Relaxed structures: P3121 BeF2(10-11) on Fd-3m Ge(110)

3 cells of BeF2(10-11) on 4 of Ge(110), with [2-1-1-3] along [1-1-2]; the film is strained by +0.9% and +0.1% in the plane and −0.1% along its normal. The learned potential PET-MAD placed the film on the substrate, for up to three pairs of terminations. DFT then relaxed up to 6 Å on each side of the interface, with the rest of the substrate held and the rest of the film rigid, and the same atoms of each slab alone.

The interface (54 Be, 108 F, 88 Ge and 8 H atoms), relaxed in r2SCAN+rVV10:
258
Lattice="4.0008 5.658 0 -12.0024 5.658 0 0 0 56" pbc="T T F"
H -3.99 1.942 7.474
H 0.011 1.942 7.474
H -10.001 5.136 7.47
H -6 5.136 7.47
H -1.999 5.136 7.47
H 2.002 5.136 7.47
H -7.991 7.6 7.474
H -3.99 7.6 7.474
Ge -3.997 2.852 8.716
Ge 0.004 2.852 8.716
Ge -5.997 4.229 8.716
Ge -1.997 4.229 8.716
Ge 2.004 4.229 8.716
Ge -7.998 8.509 8.716
Ge -3.997 8.509 8.716
Ge -5.997 9.887 8.716
Ge 0.004 1.418 10.687
Ge -9.998 5.659 10.688
Ge -5.998 5.659 10.688
Ge -1.997 5.659 10.688
Ge 2.004 5.659 10.688
Ge -7.998 7.076 10.687
Ge -3.997 7.076 10.687
Ge 0.004 7.076 10.687
Ge -3.999 2.829 12.69
Ge 0.002 2.829 12.69
Ge -5.999 4.246 12.689
Ge -1.998 4.246 12.689
Ge 2.003 4.246 12.689
Ge -8 8.487 12.69
Ge -3.999 8.487 12.69
Ge -5.999 9.904 12.689
Ge 0 1.415 14.691
Ge -10.002 5.658 14.691
Ge -6.001 5.658 14.691
Ge -2 5.658 14.691
Ge 2 5.658 14.691
Ge -8.002 7.073 14.691
Ge -4.001 7.072 14.691
Ge 0 7.073 14.691
Ge -4.001 2.829 16.691
Ge 0 2.829 16.691
Ge -6.001 4.244 16.691
Ge -2 4.244 16.691
Ge 2 4.244 16.691
Ge -8.002 8.487 16.691
Ge -4.001 8.487 16.691
Ge -6.001 9.902 16.691
Ge 0 1.415 18.691
Ge -10.002 5.658 18.691
Ge -6.001 5.658 18.691
Ge -2 5.658 18.691
Ge 2 5.658 18.691
Ge -8.002 7.073 18.691
Ge -4.001 7.072 18.691
Ge 0 7.073 18.691
Ge -4.001 2.829 20.692
Ge 0 2.829 20.692
Ge -6.001 4.244 20.692
Ge -2 4.244 20.692
Ge 2 4.244 20.692
Ge -8.002 8.487 20.692
Ge -4.001 8.487 20.692
Ge -6.001 9.902 20.692
Ge 0 1.415 22.692
Ge -10.002 5.658 22.692
Ge -6.001 5.658 22.692
Ge -2 5.658 22.692
Ge 2 5.658 22.692
Ge -8.002 7.073 22.692
Ge -4.001 7.072 22.692
Ge 0 7.073 22.692
Ge -0.028 2.852 24.648
Ge -5.979 9.844 24.637
Ge -4.02 2.83 24.712
Ge 1.975 4.244 24.684
Ge -6.002 4.267 24.727
Ge -2.026 4.265 24.737
Ge -8.017 8.493 24.686
Ge -3.968 8.457 24.71
Ge 0.017 1.367 26.55
Ge -9.978 5.668 26.56
Ge 1.943 5.748 26.664
Ge -4.014 7.035 26.739
Ge -8.007 7.113 26.698
Ge -6.041 5.646 26.778
Ge -1.981 5.641 26.821
Ge -0.057 7.166 26.776
Ge 1.957 3.829 28.103
Ge -6.171 9.773 28.422
Ge -1.917 3.8 28.495
Ge -3.928 8.746 28.515
Ge 0.104 2.404 28.751
Ge -4.123 2.769 28.901
Ge -8.098 8.28 28.914
Ge -5.969 4.491 28.952
F -10.132 5.443 29.968
F -3.98 7.693 30.227
F -1.3 4.344 30.511
Be -0.3 7.459 31.011
Be -6.753 5.239 31.13
F -8.212 4.828 31.442
Be -9.752 4.947 31.377
F -3.705 5.497 31.374
Be -3.305 6.995 31.43
F -1.759 7.122 31.408
F -6.385 9.194 31.434
F -1.173 1.929 31.46
F 0.647 6.295 31.464
Be -0.777 3.432 31.602
F 2.793 5.007 31.595
F -6.606 6.723 31.578
Be 2.309 3.599 31.687
F 0.851 3.39 31.788
F -3.798 3 31.887
Be 2.083 6.381 32.012
F -8.698 8.208 32.032
F -5.872 4.398 32.084
Be -7.107 8.057 32.137
Be -4.334 4.397 32.238
F -10.261 5.745 32.633
F -3.838 7.559 32.798
F -1.289 3.908 32.98
F 2.143 6.433 33.56
F -6.816 8.253 33.635
F -4.003 4.646 33.718
Be -10.295 5.831 34.195
Be -3.658 7.653 34.334
F 2.266 4.095 34.446
F -4.296 2.228 34.508
Be -0.988 3.946 34.485
F -7.058 5.941 34.501
F -9.832 7.248 34.641
F -7.242 3.437 34.722
F -11.742 5.606 34.733
Be 2.706 5.58 34.721
F -0.433 5.355 34.8
F -2.529 6.725 34.846
Be -6.513 7.349 34.835
F 0.086 2.912 34.897
Be -3.791 3.65 34.863
F -9.311 4.839 34.878
F -4.985 7.292 35.074
Be 1.599 2.904 35.21
F -2.29 3.613 35.244
Be -7.787 4.785 35.215
Be -1.026 6.722 35.209
F -4.598 4.177 36.05
F 2.07 6.063 36.05
F -7.266 7.949 36.05
F 1.842 3.081 36.738
F -7.494 4.967 36.738
F -0.826 6.853 36.738
Be -4.364 4.342 37.574
F -1.029 4.519 37.634
Be 2.304 6.228 37.574
F -10.364 6.405 37.634
Be -7.031 8.114 37.574
F -3.696 8.291 37.634
F -1.197 2.01 37.863
F -3.864 5.782 37.863
F -6.532 9.554 37.863
Be -7.212 4.071 37.963
Be -0.544 5.957 37.963
Be -9.879 7.843 37.963
F -3.279 3.363 38.065
F 3.389 5.249 38.065
F -5.946 7.135 38.065
F -5.697 4.051 38.295
F 0.971 5.936 38.295
F -8.365 7.822 38.295
Be -1.757 3.361 38.355
Be -11.092 5.247 38.355
Be -4.424 7.133 38.355
F 1.372 2.74 39.191
F -7.964 4.626 39.191
F -1.296 6.512 39.191
F -1.524 3.53 39.879
F -10.859 5.416 39.879
F -4.191 7.302 39.879
Be 1.606 2.905 40.715
Be -7.729 4.791 40.715
Be -1.061 6.677 40.715
F -1.727 1.196 40.776
F -4.394 4.968 40.776
F -7.062 8.74 40.776
F -4.562 2.459 41.004
F 2.106 4.345 41.004
F -7.23 6.231 41.004
Be -1.242 2.634 41.105
Be -3.909 6.406 41.105
Be -6.576 10.178 41.105
F -6.644 3.812 41.206
F 0.024 5.698 41.206
F -9.312 7.584 41.206
F 0.273 2.614 41.436
F -9.063 4.5 41.436
F -2.395 6.386 41.436
Be -5.122 3.81 41.496
Be 1.546 5.696 41.496
Be -7.79 7.582 41.496
F -1.994 3.19 42.332
F -4.661 6.962 42.332
F -7.328 10.734 42.332
F -4.889 3.979 43.021
F 1.779 5.865 43.021
F -7.556 7.752 43.021
Be -1.744 3.384 43.847
Be -11.079 5.269 43.847
Be -4.411 7.155 43.847
F 1.609 3.524 43.853
F -7.726 5.41 43.853
F -1.058 7.296 43.853
F -1.271 4.821 44.109
F -10.607 6.707 44.109
F -3.939 8.593 44.109
Be -4.614 3.064 44.229
Be 2.054 4.95 44.229
Be -7.281 6.836 44.229
F -0.661 2.423 44.372
F -3.328 6.195 44.372
F -5.995 9.967 44.372
Be 0.876 2.404 44.64
F -3.086 3.082 44.602
Be -8.459 4.29 44.64
Be -1.791 6.176 44.64
F -5.753 6.854 44.602
F -8.421 10.626 44.602
F -5.389 3.557 45.465
F 1.279 5.443 45.465
F -8.057 7.329 45.465
F 1.166 2.612 46.123
F -8.169 4.498 46.123
F -1.501 6.384 46.123
Be -5.194 3.838 46.975
F -1.662 4.053 46.986
Be 1.474 5.724 46.975
F -10.997 5.939 46.986
Be -7.861 7.611 46.975
F -4.329 7.825 46.986
F -1.996 1.54 47.064
F -4.663 5.312 47.064
F -7.33 9.084 47.064
Be -2.525 2.907 47.229
Be -5.192 6.679 47.229
Be -7.859 10.451 47.229
F -3.988 2.996 47.507
F 2.68 4.882 47.507
Be -1.346 5.582 47.491
F -6.655 6.768 47.507
Be -10.681 7.468 47.491
Be -4.013 9.354 47.491
F -6.458 3.67 47.767
F 0.21 5.556 47.767
F -9.125 7.442 47.767
F 0.444 2.226 48.544
F -2.223 5.998 48.544
F -4.891 9.77 48.544

The strained slab of P3121 BeF2(10-11) alone (54 Be and 108 F atoms), relaxed in r2SCAN+rVV10:
162
Lattice="4.0008 5.658 0 -12.0024 5.658 0 0 0 32" pbc="T T F"
F -3.267 7.974 6.967
F 0.703 3.531 7.226
F -10.436 6.232 7.181
F -3.841 5.612 7.877
F -8.679 8.212 7.892
F -6.452 9.406 7.894
F -0.98 1.667 7.963
Be 2.033 3.355 8.083
F -6.636 6.863 8.101
Be -3.284 7.088 8.086
Be -10.132 5.258 8.187
F -4.03 3.082 8.254
Be -7.14 5.486 8.318
Be -0.124 2.869 8.384
F -6.074 4.466 8.411
F 2.598 4.788 8.353
F 0.728 6.373 8.547
Be -0.394 7.324 8.53
Be -7.251 8.274 8.48
Be -4.531 4.517 8.643
F -8.534 5.177 8.578
Be 2.292 6.225 8.74
F -1.753 6.808 8.652
F 1.189 2.652 9.222
F -1.037 3.764 9.319
F -3.985 7.611 9.402
F -10.791 5.562 9.597
F -7.209 8.318 10.058
F -1.439 0.804 10.24
F -4.337 4.669 10.169
Be -1.064 3.954 10.87
Be -3.82 7.76 10.912
F -4.546 2.272 10.986
F -7.176 6.016 11.009
F 2.238 4.112 11.099
Be -10.474 5.774 11.073
F -0.685 5.431 11.212
F -7.265 3.52 11.258
Be -4.007 3.719 11.339
Be -6.746 7.504 11.295
F -9.963 7.203 11.406
F -2.471 3.64 11.473
F -9.37 4.792 11.528
Be 2.758 5.52 11.451
F -2.772 6.776 11.521
F -5.212 7.523 11.541
F -0.046 3.022 11.552
Be 1.489 2.939 11.78
Be -7.857 4.845 11.781
Be -1.249 6.751 11.78
F -7.765 11.126 11.871
F -4.713 4.24 12.608
F 1.955 6.126 12.608
F -7.38 8.012 12.608
F 1.727 3.144 13.297
F -7.608 5.03 13.297
F -0.94 6.916 13.297
Be -4.478 4.405 14.132
Be 2.19 6.291 14.132
Be -7.145 8.177 14.132
F -1.143 4.582 14.193
F -10.479 6.468 14.193
F -3.811 8.354 14.193
F -1.312 2.073 14.421
F -3.979 5.845 14.421
F -6.646 9.617 14.421
Be -7.326 4.133 14.522
Be -0.658 6.019 14.522
Be -9.993 7.905 14.522
F -3.394 3.425 14.623
F 3.274 5.311 14.623
F -6.061 7.198 14.623
Be -1.871 3.424 14.914
F -5.812 4.113 14.853
Be -11.207 5.31 14.914
F 0.856 5.999 14.853
Be -4.539 7.196 14.914
F -8.479 7.885 14.853
F 1.257 2.803 15.75
F -8.078 4.689 15.75
F -1.41 6.575 15.75
F -1.638 3.593 16.438
F -10.973 5.479 16.438
F -4.305 7.365 16.438
F -1.841 1.259 17.334
Be 1.492 2.968 17.273
Be -7.843 4.854 17.273
F -4.509 5.031 17.334
Be -1.175 6.74 17.273
F -7.176 8.803 17.334
F -4.677 2.522 17.562
F 1.991 4.408 17.562
F -7.344 6.294 17.562
Be -1.356 2.697 17.663
Be -4.024 6.469 17.663
Be -6.691 10.241 17.663
F -6.759 3.875 17.765
F -0.091 5.761 17.765
F -9.426 7.647 17.765
F 0.158 2.677 17.994
F -9.177 4.563 17.994
F -2.509 6.449 17.994
Be -5.237 3.873 18.055
Be 1.431 5.759 18.055
Be -7.904 7.645 18.055
F -2.108 3.253 18.891
F -4.775 7.024 18.891
F -7.443 10.796 18.891
F -5.003 4.042 19.579
F 1.665 5.928 19.579
F -7.671 7.814 19.579
Be -1.858 3.446 20.405
F 1.495 3.587 20.412
Be -11.194 5.332 20.405
F -7.841 5.473 20.412
Be -4.526 7.218 20.405
F -1.173 7.359 20.412
F -1.386 4.884 20.668
F -10.721 6.77 20.668
F -4.053 8.656 20.668
Be -4.728 3.127 20.788
Be 1.94 5.013 20.788
Be -7.395 6.899 20.788
F -0.775 2.486 20.93
F -3.443 6.258 20.93
F -6.11 10.03 20.93
Be 0.762 2.467 21.199
F -3.201 3.145 21.161
Be -8.573 4.353 21.199
F 3.467 5.031 21.161
Be -1.905 6.239 21.199
F -5.868 6.917 21.161
F -5.504 3.62 22.023
F 1.164 5.506 22.023
F -8.171 7.392 22.023
F 1.052 2.675 22.682
F -8.284 4.561 22.682
F -1.615 6.447 22.682
Be -5.308 3.901 23.534
F -1.776 4.116 23.544
Be 1.36 5.787 23.534
F -11.111 6.002 23.544
Be -7.976 7.673 23.534
F -4.443 7.888 23.544
F -2.11 1.603 23.622
F -4.778 5.375 23.622
F -7.445 9.147 23.622
Be -2.639 2.97 23.788
Be -5.306 6.742 23.788
Be -7.973 10.514 23.788
Be 1.207 1.873 24.049
Be -1.46 5.644 24.049
Be -4.127 9.416 24.049
F -4.102 3.059 24.066
F 2.566 4.945 24.066
F -6.769 6.831 24.066
F -6.572 3.733 24.325
F 0.096 5.619 24.325
F -9.24 7.505 24.325
F 0.329 2.289 25.102
F -2.338 6.061 25.102
F -5.005 9.833 25.102
